Relaxed structures: Mg4P2Se

One point defect at a time was put into Mg4P2Se: P vacancy; P-on-Se antisite. The perfect cell has 28 atoms. Its lattice was held, and the atoms relaxed.

Mg4P2Se (P4/mmm), relaxed in LDA (VASP):
{"group": "P4/mmm", "cell": {"a": 5.281, "c": 5.187}, "sites": [["Mg", "1b", 0, 0, 0.5], ["Mg", "1d", 0.5, 0.5, 0.5], ["Mg", "2f", 0, 0.5, 0], ["P", "2e", 0, 0.5, 0.5], ["Se", "1c", 0.5, 0.5, 0]]}

A neutral P vacancy in Mg4P2Se (P4/mmm), 28-atom cell, relaxed in LDA (VASP):
{"group": "Immm", "cell": {"a": 10.374, "b": 10.561, "c": 10.561}, "sites": [["Mg", "4e", 0.249, 0, 0], ["Mg", "4f", 0.2303, 0, 0.5], ["Mg", "4g", 0, 0.2321, 0], ["Mg", "4h", 0, 0.2522, 0.5], ["Mg", "4i", 0, 0, 0.2472], ["Mg", "4j", 0, 0.5, 0.2702], ["Mg", "8k", 0.25, 0.25, 0.25], ["P", "2a", 0, 0, 0], ["P", "2b", 0, 0.5, 0.5], ["P", "2c", 0, 0, 0.5], ["P", "8l", 0, 0.2624, 0.2403], ["Se", "8n", 0.247, 0.26, 0]]}

A neutral P-on-Se antisite in Mg4P2Se (P4/mmm), 28-atom cell, relaxed in LDA (VASP):
{"group": "I4/mmm", "cell": {"a": 10.561, "c": 10.374}, "sites": [["Mg", "4d", 0, 0.5, 0.25], ["Mg", "4e", 0, 0, 0.2553], ["Mg", "8f", 0.25, 0.25, 0.25], ["Mg", "8i", 0, 0.2505, 0], ["Mg", "8j", 0, 0.241, 0.5], ["P", "2b", 0, 0, 0.5], ["P", "16n", 0, 0.251, 0.2479], ["Se", "2a", 0, 0, 0], ["Se", "4c", 0, 0.5, 0]]}
